Relaxed structures from a DFT study of one NO molecule in hydrogenated amorphous silicon carbide (SiC:H) with 42% H (modelled as Si40C44H60)

They can include metastable forms, forms that only their symmetry keeps from distorting, and reference structures, such as a clean host or a free molecule. Many lattices were held, and may come from another functional. Learned potentials proposed many of the starting structures, and made any amorphous part.

A cell of the film with one added NO (44 C, 60 H, 1 N, 1 O and 40 Si atoms, net moment 1 μB), relaxed in r2SCAN+rVV10:
146
Lattice="11.4474 0.0899 0.2457 0.0923 10.924 -0.1013 0.2457 -0.1011 11.2469" pbc="T T T"
C 1.939 2.467 0.182
Si 3.075 0.951 0.262
H 6.29 9.404 0.35
H 2.83 9.463 0.375
C 2.173 10.344 0.416
C 3.389 5.401 0.481
H 5.393 0.515 0.98
H 7.357 2.731 1.041
C 9.493 5.037 1
Si 5.16 5.87 0.961
C 8.625 8.074 0.959
Si 10.482 8.657 0.972
C 10.6 2.044 1.051
H 10.498 5.431 1.202
H 4.887 7.296 1.213
H 11.294 7.48 1.388
Si 9.555 0.54 1.523
C 4.507 0.922 1.486
H 2.902 5.391 1.47
Si 0.758 2.474 1.698
H 5.354 3.671 1.791
H 4.779 1.889 1.912
H 9.035 4.843 1.984
Si 1.231 10.34 2.02
H 7.092 9.987 2.14
C 10.808 10.101 2.145
H 4.286 0.243 2.319
C 5.585 4.613 2.316
H 2.009 8.033 2.259
H 7.255 1.06 2.372
H 0.711 3.808 2.356
H 6.673 4.587 2.472
H 5.455 8.114 2.612
Si 7.718 8.75 2.638
C 8.256 1.135 2.809
H 6.461 6.701 2.792
C 1.331 1.128 2.873
H 8.479 2.204 2.91
C 2.135 8.929 2.882
H 3.204 9.18 2.861
H 2.388 1.331 3.092
C 6.278 7.697 3.196
H 10.723 7.889 3.515
H 8.616 6.181 3.616
H 3.351 5.123 3.729
H 0.817 1.205 3.836
Si 10.448 9.308 3.828
H 1.891 8.662 3.907
H 4.404 2.035 3.96
H 7.878 3.542 4.042
Si 4.71 4.546 3.972
H 10.59 4.376 4.112
H 0.789 6.856 4.055
C 8.65 9.39 4.18
Si 8.275 0.428 4.562
H 10.558 1.503 4.572
H 5.189 9.858 4.585
C 4.563 2.809 4.717
C 8.74 6.268 4.705
Si 5.568 7.385 4.91
C 0.41 6.523 5.02
H 4.16 7.878 4.988
O 3.001 -0.022 5.122
C 7.702 3.518 5.123
H 0.878 9.921 5.082
Si 10.437 5.439 5.158
C 5.583 5.578 5.266
C 9.831 1.369 5.378
H 1.935 2.305 5.409
H 1.197 5.951 5.515
Si 8.429 7.963 5.46
C 11.307 9.658 5.506
Si 7.403 5.28 5.582
Si 6.157 2.528 5.653
C 6.749 0.737 5.769
H 2.699 5.213 5.776
Si 5.908 9.988 5.884
N 2.623 10.252 5.873
Si 3.185 2.78 6.054
Si 9.21 3.015 6.116
C 6.683 8.217 6.152
H 8.21 9.965 6.267
Si 11.347 8.007 6.436
Si 10.306 0.029 6.622
C 3.074 4.561 6.566
C 10.262 4.556 6.813
Si 4.831 5.008 6.915
C 9.577 7.735 6.969
C 8.741 10.403 7.098
H 0.858 2.759 7.309
C 5.761 3.383 7.336
H 4.307 8.919 7.347
C 4.857 9.863 7.408
Si 7.548 0.919 7.476
H 2.468 4.698 7.46
C 7.624 5.667 7.464
H 1.68 6.903 7.496
H 4.135 10.653 7.587
C 8.485 2.524 7.686
C 0.956 7.695 7.722
H 2.898 0.931 7.816
C 3.409 1.894 7.754
Si 9.376 6.041 7.784
Si 6.598 7.261 7.85
H 1.552 8.596 7.919
H 4.035 7.059 8.025
Si 11.46 3.916 8.135
H 0.416 0.633 8.24
Si 7.316 3.944 8.152
C 4.93 6.437 8.155
Si 8.894 8.975 8.198
H 0.844 4.966 8.324
C 10.827 0.4 8.378
H 2.761 2.552 8.36
Si 5.094 2.192 8.629
Si 9.7 1.837 8.894
C 6.464 0.798 9.012
Si 5.919 9.945 8.958
H 2.092 10.114 8.956
C 7.294 8.595 9.119
H 4.87 6.04 9.177
H 2.693 4.23 9.478
C 9.925 6.32 9.634
Si 11.583 7.392 9.627
Si 10.209 10.082 9.642
C 10.853 3.034 9.759
H 10.417 5.362 9.879
H 3.874 0.71 10.14
H 1.101 6.456 10.146
H 5.002 9.661 10.09
H 6.621 6.363 10.211
Si 1.306 10.258 10.212
Si 7.972 1.16 10.254
C 5.044 3.092 10.295
Si 6.794 3.941 10.376
Si 0.569 1.725 10.523
C 11.426 9.025 10.538
Si 3.322 3.757 10.739
H 5.24 2.283 11.01
C 6.919 5.704 11.039
Si 7.872 9.073 10.997
C 8.953 10.667 11.021
H 3.177 6.143 11.194
C 7.966 2.755 11.257
Si 8.775 6.268 11.32
Si 9.82 3.27 11.401

A cell of the film with one added NO (44 C, 60 H, 1 N, 1 O and 40 Si atoms, net moment 1 μB), relaxed in r2SCAN+rVV10:
146
Lattice="11.4474 0.0899 0.2457 0.0923 10.924 -0.1013 0.2457 -0.1011 11.2469" pbc="T T T"
C 1.914 2.477 0.15
Si 3.05 0.974 0.254
H 2.783 6.143 0.258
H 6.273 9.389 0.359
C 2.137 10.393 0.447
H 2.81 9.531 0.469
C 3.371 5.285 0.596
H 5.393 0.602 0.952
C 10.583 2.056 1.045
H 7.348 2.739 1.026
C 9.476 5.043 0.989
Si 5.147 5.805 1
C 8.625 8.078 0.957
Si 10.482 8.666 0.985
H 10.481 5.443 1.183
H 4.825 7.189 1.358
H 11.297 7.494 1.412
Si 9.543 0.549 1.527
C 4.491 0.953 1.468
H 2.997 5.076 1.61
Si 0.744 2.511 1.675
H 5.465 3.596 1.79
H 4.718 1.915 1.928
H 9.028 4.846 1.977
Si 1.211 10.399 2.048
H 7.117 9.994 2.143
C 10.801 10.118 2.158
H 4.297 0.238 2.277
H 0.692 3.863 2.295
C 5.644 4.544 2.317
H 2.09 8.119 2.338
H 7.244 1.071 2.38
H 6.727 4.576 2.491
H 5.485 8.141 2.59
Si 7.742 8.754 2.638
C 8.248 1.137 2.814
H 6.478 6.718 2.756
C 1.311 1.192 2.882
H 8.476 2.204 2.921
C 2.166 9.037 2.938
H 3.222 9.336 2.913
H 2.372 1.377 3.102
C 6.295 7.707 3.18
H 10.77 7.91 3.536
H 8.631 6.188 3.604
H 3.382 5.065 3.689
H 0.797 1.292 3.841
H 4.448 1.978 3.945
Si 4.737 4.49 3.948
Si 10.482 9.324 3.851
H 7.892 3.527 4.032
H 1.933 8.782 3.969
H 10.61 4.387 4.106
H 0.821 6.865 4.082
C 8.676 9.387 4.184
Si 8.275 0.415 4.562
H 10.553 1.485 4.572
H 5.039 9.906 4.622
C 4.581 2.756 4.702
C 8.746 6.269 4.694
Si 5.562 7.359 4.877
H 4.148 7.835 4.942
C 0.42 6.529 5.038
C 7.713 3.506 5.112
Si 10.446 5.446 5.155
C 5.592 5.549 5.226
H 0.936 9.966 5.172
C 9.827 1.359 5.381
H 1.994 2.115 5.409
Si 8.423 7.965 5.452
C 11.359 9.678 5.533
Si 6.173 2.505 5.641
Si 7.411 5.27 5.561
H 1.197 5.959 5.55
H 2.687 5.122 5.693
C 6.742 0.713 5.76
Si 5.846 9.991 5.876
Si 3.205 2.704 6.038
Si 9.215 3.01 6.111
C 6.657 8.217 6.122
H 8.194 9.954 6.273
Si 11.349 8.014 6.449
C 3.065 4.496 6.503
Si 10.306 0.023 6.628
C 10.262 4.554 6.806
Si 4.825 4.968 6.86
C 9.57 7.736 6.962
C 8.738 10.392 7.095
H 0.852 2.753 7.3
C 5.762 3.363 7.312
H 4.305 8.883 7.348
H 2.455 4.656 7.392
C 7.621 5.663 7.439
C 4.82 9.847 7.422
Si 7.55 0.912 7.461
H 1.675 6.907 7.524
H 4.059 10.606 7.558
C 8.481 2.521 7.677
C 0.941 7.693 7.742
H 2.9 0.91 7.844
C 3.418 1.866 7.756
Si 9.368 6.04 7.773
Si 6.579 7.246 7.819
H 4.026 7.002 7.935
H 1.53 8.597 7.951
Si 7.308 3.944 8.134
Si 11.458 3.913 8.128
C 4.921 6.389 8.082
H 0.404 0.624 8.249
Si 8.883 8.967 8.2
H 2.771 2.547 8.337
H 0.852 4.959 8.314
C 10.814 0.396 8.386
Si 5.098 2.182 8.617
Si 9.692 1.838 8.889
Si 5.93 9.963 8.93
C 6.47 0.805 8.995
H 2.071 10.137 8.972
H 4.844 5.996 9.103
C 7.27 8.59 9.105
H 2.706 4.295 9.478
C 9.897 6.32 9.627
Si 11.559 7.384 9.64
Si 10.196 10.078 9.648
C 10.841 3.038 9.749
H 10.39 5.363 9.872
O 3.201 7.913 9.923
H 3.853 0.703 10.137
H 5.048 9.753 10.119
Si 7.967 1.164 10.247
H 1.043 6.421 10.167
H 6.562 6.382 10.233
Si 1.29 10.256 10.233
C 5.034 3.09 10.274
Si 6.779 3.952 10.36
Si 0.547 1.722 10.515
N 4.206 8.054 10.518
C 11.413 9.022 10.547
Si 3.311 3.75 10.722
H 5.233 2.288 10.996
C 6.885 5.712 11.043
Si 7.856 9.073 11
C 8.936 10.67 11.021
C 7.953 2.764 11.242
Si 8.753 6.272 11.315
Si 9.806 3.277 11.389

A cell of the film with one added NO (44 C, 60 H, 1 N, 1 O and 40 Si atoms, net moment 1 μB), relaxed in r2SCAN+rVV10:
146
Lattice="11.4474 0.0899 0.2457 0.0923 10.924 -0.1013 0.2457 -0.1011 11.2469" pbc="T T T"
C 1.914 2.476 0.14
Si 3.054 0.976 0.244
H 2.74 6.089 0.438
H 6.279 9.359 0.37
C 2.152 10.386 0.441
H 2.835 9.532 0.469
C 3.383 5.234 0.663
H 5.396 0.614 0.949
C 10.587 2.051 1.035
H 7.358 2.739 1.024
C 9.485 5.04 0.984
Si 5.159 5.798 1.018
C 8.634 8.075 0.958
Si 10.489 8.663 0.981
H 10.49 5.44 1.176
H 4.839 7.185 1.356
H 11.312 7.495 1.404
Si 9.545 0.548 1.521
C 4.491 0.965 1.462
Si 0.746 2.509 1.665
H 3.074 4.922 1.672
H 5.523 3.599 1.811
H 4.713 1.932 1.916
H 9.04 4.842 1.973
Si 1.218 10.397 2.041
H 7.127 9.999 2.135
C 10.807 10.118 2.15
H 4.298 0.255 2.274
H 0.692 3.86 2.288
C 5.68 4.552 2.337
H 2.103 8.118 2.338
H 7.25 1.077 2.376
H 6.76 4.602 2.523
H 5.482 8.156 2.597
Si 7.745 8.758 2.637
C 8.253 1.141 2.811
H 6.471 6.732 2.758
C 1.315 1.191 2.874
H 8.485 2.207 2.918
C 2.171 9.038 2.937
H 3.227 9.341 2.919
H 2.375 1.379 3.097
C 6.293 7.72 3.183
H 10.765 7.913 3.528
H 8.623 6.189 3.602
H 3.4 5.075 3.691
H 0.798 1.289 3.831
Si 10.482 9.328 3.844
H 4.45 1.987 3.945
H 7.894 3.53 4.032
Si 4.751 4.496 3.955
H 1.932 8.782 3.966
H 10.601 4.386 4.1
H 0.813 6.865 4.064
C 8.676 9.393 4.182
Si 8.275 0.419 4.561
H 10.554 1.487 4.57
H 5.033 9.912 4.632
C 4.584 2.763 4.705
C 8.743 6.273 4.692
Si 5.562 7.367 4.881
H 4.146 7.837 4.946
C 0.416 6.531 5.022
C 7.714 3.51 5.112
Si 10.444 5.447 5.148
C 5.596 5.558 5.234
H 0.935 9.964 5.167
C 9.829 1.362 5.379
H 1.996 2.127 5.406
Si 8.419 7.97 5.449
H 1.196 5.965 5.536
C 11.356 9.681 5.524
Si 6.175 2.509 5.643
Si 7.413 5.274 5.564
H 2.693 5.135 5.697
C 6.743 0.717 5.759
Si 5.843 9.997 5.885
Si 3.207 2.714 6.038
Si 9.217 3.013 6.109
C 6.656 8.224 6.125
H 8.191 9.957 6.273
Si 11.338 8.015 6.431
C 3.069 4.506 6.505
Si 10.305 0.024 6.624
C 10.265 4.559 6.802
Si 4.829 4.974 6.865
C 9.565 7.739 6.957
C 8.739 10.395 7.093
H 0.854 2.756 7.291
C 5.765 3.369 7.313
H 2.457 4.665 7.393
C 7.623 5.667 7.442
H 4.304 8.887 7.351
C 4.819 9.851 7.432
Si 7.551 0.916 7.462
H 1.675 6.934 7.511
H 4.055 10.607 7.566
C 8.485 2.524 7.674
C 0.924 7.705 7.721
H 2.899 0.92 7.843
C 3.419 1.875 7.756
Si 9.37 6.042 7.768
Si 6.582 7.253 7.822
H 4.03 7.005 7.946
H 1.494 8.622 7.92
Si 7.312 3.946 8.134
Si 11.461 3.915 8.122
C 4.928 6.394 8.09
H 0.406 0.62 8.246
Si 8.88 8.969 8.197
H 2.774 2.557 8.339
H 0.855 4.96 8.311
C 10.815 0.395 8.382
Si 5.102 2.186 8.616
Si 9.695 1.838 8.885
C 6.473 0.809 8.99
Si 5.918 9.969 8.952
H 2.085 10.131 8.961
H 4.857 5.998 9.111
C 7.272 8.592 9.108
H 2.715 4.337 9.501
C 9.902 6.32 9.624
Si 11.553 7.394 9.623
Si 10.195 10.08 9.646
C 10.847 3.037 9.742
N 2.971 7.878 9.842
H 10.396 5.363 9.866
H 3.85 0.715 10.125
H 1.058 6.43 10.14
H 5.071 9.786 10.145
Si 7.966 1.164 10.242
H 6.564 6.382 10.239
Si 1.304 10.243 10.227
C 5.037 3.095 10.272
Si 6.782 3.953 10.359
Si 0.553 1.718 10.505
O 3.919 7.814 10.522
C 11.414 9.024 10.541
Si 3.317 3.753 10.73
H 5.235 2.293 10.995
C 6.889 5.71 11.047
Si 7.861 9.066 10.999
C 8.935 10.668 11.019
C 7.958 2.764 11.237
Si 8.758 6.27 11.316
Si 9.811 3.275 11.382

A cell of the film with one added NO (44 C, 60 H, 1 N, 1 O and 40 Si atoms, net moment 1 μB), relaxed in r2SCAN+rVV10:
146
Lattice="11.4474 0.0899 0.2457 0.0923 10.924 -0.1013 0.2457 -0.1011 11.2469" pbc="T T T"
H 2.929 6.146 0.03
C 1.929 2.471 0.109
Si 3.058 0.954 0.25
H 6.255 9.441 0.341
C 3.464 5.286 0.451
H 2.801 9.474 0.455
C 2.151 10.36 0.466
Si 5.203 5.821 0.933
C 8.585 8.083 0.949
H 5.376 0.538 0.974
C 10.585 2.052 1.018
H 7.35 2.723 1.014
C 9.478 5.026 0.984
Si 10.442 8.675 0.983
H 10.485 5.411 1.192
H 4.888 7.233 1.203
H 11.126 7.438 1.373
Si 9.558 0.546 1.527
C 4.49 0.953 1.473
H 3.048 5.127 1.452
Si 0.736 2.571 1.613
N 1.969 7.233 1.699
H 5.469 3.631 1.765
H 4.757 1.93 1.878
H 9.022 4.821 1.966
Si 1.234 10.464 2.078
H 0.66 3.95 2.157
H 7.086 9.989 2.16
C 10.827 10.111 2.177
H 4.271 0.289 2.317
C 5.655 4.579 2.293
O 1.38 6.405 2.276
H 7.259 1.062 2.369
H 6.738 4.593 2.47
H 5.456 8.11 2.588
Si 7.717 8.743 2.636
H 3.193 9.108 2.73
C 8.259 1.128 2.81
C 1.291 1.298 2.833
H 6.464 6.699 2.766
H 8.487 2.194 2.923
H 2.35 1.477 3.069
C 6.272 7.69 3.179
C 2.302 9.444 3.272
H 10.796 7.893 3.547
H 8.637 6.181 3.607
H 3.387 5.065 3.659
H 0.769 1.386 3.79
H 1.868 8.568 3.754
H 4.459 1.982 3.913
Si 4.744 4.5 3.929
Si 10.486 9.306 3.861
H 7.896 3.529 4.022
H 10.649 4.405 4.102
H 2.654 10.099 4.08
H 0.843 6.878 4.189
C 8.674 9.367 4.178
Si 8.277 0.4 4.557
H 10.557 1.459 4.573
H 5.08 9.877 4.583
C 4.591 2.758 4.673
C 8.75 6.258 4.698
Si 5.556 7.353 4.883
H 4.142 7.828 4.956
C 7.715 3.499 5.102
C 0.415 6.523 5.118
Si 10.45 5.442 5.166
C 5.588 5.544 5.233
H 0.928 9.932 5.198
C 9.828 1.342 5.379
H 2.006 2.1 5.384
Si 8.424 7.951 5.457
C 11.347 9.658 5.549
Si 6.175 2.498 5.624
Si 7.41 5.262 5.563
H 1.176 5.944 5.642
C 6.742 0.702 5.748
H 2.697 5.107 5.661
Si 5.85 9.978 5.857
Si 3.216 2.694 6.011
Si 9.211 2.993 6.104
C 6.658 8.203 6.124
H 8.193 9.935 6.268
C 3.062 4.486 6.481
Si 11.337 8.015 6.493
Si 10.391 10.932 6.529
C 10.252 4.537 6.807
Si 4.814 4.964 6.868
C 9.559 7.724 6.981
C 8.733 10.375 7.093
H 0.854 2.742 7.284
C 5.758 3.351 7.299
H 4.294 8.865 7.299
H 2.43 4.64 7.354
C 7.614 5.652 7.445
C 4.808 9.829 7.384
Si 7.539 0.886 7.457
H 1.674 6.912 7.535
H 4.04 10.58 7.521
C 3.427 1.843 7.724
C 8.472 2.496 7.664
H 2.9 0.891 7.805
Si 9.364 6.027 7.784
Si 6.57 7.239 7.824
C 0.952 7.702 7.774
H 4.006 7.012 7.994
H 1.548 8.601 7.981
Si 7.307 3.922 8.119
Si 11.456 3.898 8.116
C 4.903 6.392 8.115
H 0.402 0.604 8.245
Si 8.865 8.957 8.208
H 2.78 2.526 8.304
H 0.851 4.944 8.303
C 10.81 0.378 8.385
Si 5.108 2.146 8.59
Si 9.684 1.82 8.879
Si 5.875 9.921 8.931
C 6.457 0.761 8.987
H 2.102 10.089 9.01
H 4.85 5.991 9.136
C 7.253 8.578 9.107
H 2.744 4.234 9.397
C 9.92 6.311 9.634
Si 10.19 10.066 9.647
C 10.838 3.023 9.73
Si 11.572 7.383 9.664
H 10.411 5.352 9.878
H 3.856 0.672 10.134
H 4.968 9.647 10.073
Si 7.961 1.139 10.238
C 5.062 3.042 10.244
H 6.621 6.347 10.182
H 1.082 6.444 10.195
Si 6.796 3.919 10.337
Si 1.292 10.245 10.25
Si 0.552 1.709 10.49
Si 3.35 3.712 10.65
C 11.407 9.023 10.559
H 5.253 2.24 10.966
C 6.933 5.682 11
Si 7.834 9.077 10.993
C 8.941 10.659 11.022
C 7.956 2.74 11.229
Si 8.771 6.264 11.309
Si 9.802 3.263 11.369

A cell of the film with one added NO (44 C, 60 H, 1 N, 1 O and 40 Si atoms, net moment 1 μB), relaxed in r2SCAN+rVV10:
146
Lattice="11.4474 0.0899 0.2457 0.0923 10.924 -0.1013 0.2457 -0.1011 11.2469" pbc="T T T"
H 2.927 6.154 0.023
C 1.929 2.467 0.104
Si 3.058 0.95 0.25
H 6.256 9.435 0.34
C 3.453 5.291 0.444
H 2.801 9.47 0.464
C 2.15 10.356 0.471
Si 5.192 5.819 0.932
C 8.589 8.082 0.948
H 5.375 0.535 0.975
C 10.582 2.048 1.01
H 7.35 2.722 1.012
C 9.474 5.022 0.981
Si 10.445 8.674 0.984
H 10.48 5.409 1.195
H 4.877 7.23 1.211
H 3.03 5.146 1.447
H 11.133 7.437 1.371
Si 9.559 0.544 1.525
C 4.49 0.952 1.472
Si 0.731 2.575 1.602
H 5.462 3.629 1.762
O 1.912 7.231 1.848
H 4.758 1.931 1.873
H 9.015 4.815 1.962
H 0.646 3.958 2.128
Si 1.238 10.473 2.087
H 7.088 9.987 2.158
C 10.831 10.11 2.178
H 4.271 0.292 2.32
C 5.649 4.577 2.29
N 1.352 6.32 2.317
H 7.261 1.062 2.367
H 6.734 4.591 2.464
H 5.46 8.108 2.586
Si 7.719 8.742 2.634
C 8.261 1.126 2.809
C 1.287 1.313 2.829
H 6.467 6.697 2.762
H 3.211 9.155 2.758
H 8.489 2.193 2.921
H 2.345 1.494 3.064
C 6.275 7.687 3.177
C 2.32 9.492 3.299
H 10.795 7.894 3.543
H 8.639 6.18 3.604
H 3.387 5.065 3.661
H 0.766 1.402 3.786
H 1.9 8.617 3.792
H 4.461 1.98 3.912
Si 4.743 4.498 3.928
Si 10.487 9.306 3.86
H 7.896 3.527 4.02
H 10.658 4.405 4.097
H 2.663 10.167 4.092
H 0.835 6.899 4.181
C 8.675 9.366 4.176
Si 8.278 0.398 4.555
H 10.558 1.456 4.572
H 5.084 9.874 4.58
C 4.592 2.756 4.672
C 8.752 6.257 4.695
Si 5.558 7.35 4.88
H 4.144 7.826 4.955
C 7.716 3.498 5.1
C 0.417 6.526 5.113
Si 10.452 5.441 5.16
C 5.59 5.542 5.231
H 0.927 9.933 5.198
C 9.828 1.34 5.378
H 2.008 2.096 5.384
Si 8.425 7.95 5.454
C 11.347 9.658 5.548
Si 6.176 2.497 5.623
Si 7.412 5.26 5.56
H 1.19 5.949 5.622
C 6.743 0.701 5.747
H 2.699 5.102 5.657
Si 5.852 9.976 5.855
Si 3.217 2.691 6.011
Si 9.213 2.991 6.102
C 6.66 8.201 6.122
H 8.194 9.933 6.267
C 3.063 4.483 6.479
Si 11.338 8.017 6.494
Si 10.39 10.931 6.529
C 10.256 4.537 6.802
Si 4.815 4.962 6.866
C 9.561 7.722 6.979
C 8.733 10.373 7.092
H 0.856 2.74 7.281
C 5.759 3.349 7.298
H 4.296 8.863 7.296
H 2.431 4.638 7.352
C 7.616 5.649 7.442
C 4.809 9.826 7.381
Si 7.539 0.885 7.455
H 1.672 6.906 7.534
H 4.042 10.578 7.519
C 3.428 1.84 7.724
C 8.473 2.496 7.663
H 2.902 0.888 7.804
Si 9.366 6.025 7.781
Si 6.571 7.237 7.822
C 0.952 7.699 7.772
H 4.008 7.011 7.989
H 1.551 8.595 7.98
Si 7.308 3.921 8.119
Si 11.458 3.897 8.113
C 4.904 6.39 8.112
H 0.403 0.602 8.243
Si 8.866 8.954 8.206
H 2.781 2.522 8.303
H 0.852 4.942 8.3
C 10.811 0.376 8.384
Si 5.108 2.145 8.59
Si 9.685 1.818 8.877
Si 5.877 9.919 8.929
C 6.458 0.759 8.985
H 2.106 10.083 9.014
H 4.848 5.991 9.134
C 7.255 8.575 9.105
H 2.745 4.229 9.393
C 9.919 6.308 9.632
Si 10.191 10.063 9.646
C 10.839 3.022 9.726
Si 11.571 7.38 9.663
H 10.41 5.35 9.877
H 3.856 0.665 10.134
H 4.97 9.644 10.071
Si 7.961 1.138 10.236
C 5.06 3.041 10.242
H 6.616 6.347 10.182
H 1.08 6.441 10.193
Si 6.793 3.919 10.337
Si 1.294 10.241 10.252
Si 0.554 1.706 10.485
Si 3.349 3.713 10.649
C 11.408 9.02 10.558
H 5.252 2.239 10.965
C 6.927 5.683 11.001
Si 7.836 9.075 10.992
C 8.941 10.657 11.02
C 7.955 2.739 11.226
Si 8.768 6.263 11.308
Si 9.801 3.261 11.365

A cell of the film with one added NO (44 C, 60 H, 1 N, 1 O and 40 Si atoms, net moment 1 μB), relaxed in r2SCAN+rVV10:
146
Lattice="11.4474 0.0899 0.2457 0.0923 10.924 -0.1013 0.2457 -0.1011 11.2469" pbc="T T T"
C 1.927 2.418 0.149
H 2.901 6.186 0.081
Si 3.066 0.911 0.264
H 6.267 9.332 0.394
H 2.815 9.419 0.392
C 2.163 10.304 0.42
C 3.387 5.325 0.56
H 5.382 0.523 1.023
C 10.567 1.964 0.996
C 9.491 4.987 1.008
Si 5.166 5.812 1.007
C 8.622 8.035 0.987
Si 10.478 8.621 0.999
H 7.362 2.701 1.058
H 10.497 5.385 1.196
H 4.875 7.231 1.276
H 11.296 7.447 1.417
Si 9.533 0.49 1.527
C 4.478 0.909 1.511
Si 0.701 2.445 1.621
H 2.929 5.263 1.561
H 5.441 3.614 1.846
H 4.715 1.886 1.938
H 9.05 4.79 1.999
Si 1.22 10.336 2.023
H 0.484 3.84 2.059
H 7.11 9.963 2.163
C 10.803 10.069 2.165
H 4.259 0.23 2.343
H 7.253 1.058 2.394
C 5.65 4.568 2.354
H 2.093 8.065 2.377
H 6.739 4.576 2.499
H 5.455 8.116 2.643
Si 7.728 8.723 2.668
C 1.288 1.142 2.84
C 8.257 1.111 2.828
H 6.447 6.695 2.808
H 8.502 2.175 2.931
H 3.228 9.292 2.923
C 2.17 8.999 2.952
H 2.335 1.359 3.09
C 6.272 7.687 3.226
H 10.744 7.877 3.56
H 3.486 5.258 3.741
H 8.592 6.166 3.651
H 0.745 1.195 3.787
O 1.705 3.899 3.878
Si 10.471 9.297 3.866
H 4.427 2.015 3.974
Si 4.757 4.542 4.001
H 1.93 8.773 3.988
H 7.871 3.524 4.069
H 10.507 4.394 4.122
H 0.792 6.843 4.099
C 8.664 9.37 4.209
Si 8.265 0.4 4.583
H 10.544 1.478 4.606
N 0.931 3.46 4.645
H 5.041 9.884 4.643
C 4.562 2.788 4.737
C 8.719 6.265 4.738
Si 5.556 7.354 4.935
H 4.139 7.819 5.002
C 0.396 6.514 5.059
C 7.698 3.5 5.15
Si 10.407 5.447 5.2
H 0.922 9.949 5.191
C 5.599 5.553 5.314
C 9.812 1.343 5.407
H 2.077 1.951 5.549
Si 8.409 7.959 5.489
C 11.345 9.659 5.549
Si 7.405 5.262 5.625
H 1.176 5.944 5.568
Si 6.16 2.506 5.681
C 6.724 0.708 5.786
H 2.685 5.088 5.776
Si 5.833 9.983 5.906
Si 3.249 2.669 6.138
Si 9.2 2.991 6.144
C 6.651 8.215 6.169
H 8.172 9.94 6.295
Si 11.336 7.999 6.471
Si 10.38 10.924 6.545
C 3.068 4.464 6.586
C 10.234 4.545 6.843
Si 4.82 4.964 6.942
C 9.562 7.719 6.997
C 8.721 10.373 7.117
H 0.838 2.733 7.297
C 5.756 3.347 7.37
H 4.292 8.867 7.355
C 4.805 9.83 7.443
Si 7.53 0.888 7.495
H 2.462 4.623 7.477
C 7.609 5.653 7.5
H 1.649 6.848 7.517
H 4.039 10.58 7.587
C 8.469 2.494 7.709
C 3.442 1.836 7.845
Si 9.359 6.024 7.818
C 0.945 7.654 7.752
H 2.916 0.886 7.927
Si 6.567 7.241 7.87
H 4.001 7.016 8.042
H 1.563 8.539 7.956
Si 11.449 3.892 8.136
Si 7.309 3.922 8.181
C 4.9 6.4 8.175
Si 8.865 8.95 8.225
H 0.396 0.587 8.255
H 0.846 4.931 8.331
C 10.804 0.36 8.404
H 2.793 2.527 8.412
Si 5.116 2.153 8.686
Si 9.685 1.803 8.911
C 6.459 0.761 9.038
Si 5.884 9.917 8.982
H 2.086 10.05 8.962
C 7.263 8.565 9.141
H 4.845 6.013 9.202
H 2.719 4.241 9.503
C 9.916 6.289 9.662
Si 11.571 7.355 9.656
Si 10.184 10.043 9.669
C 10.845 3.006 9.75
H 10.405 5.328 9.895
H 4.995 9.636 10.135
H 3.895 0.661 10.159
H 6.607 6.334 10.242
H 1.091 6.423 10.177
Si 1.299 10.212 10.216
Si 7.961 1.119 10.275
C 5.048 3.063 10.336
Si 6.789 3.915 10.403
Si 0.558 1.672 10.486
C 11.41 8.99 10.559
Si 3.32 3.722 10.76
Si 7.846 9.025 11.024
C 8.921 10.617 11.045
H 5.243 2.267 11.065
C 6.912 5.674 11.067
C 7.956 2.721 11.269
Si 8.77 6.229 11.348
Si 9.808 3.224 11.394
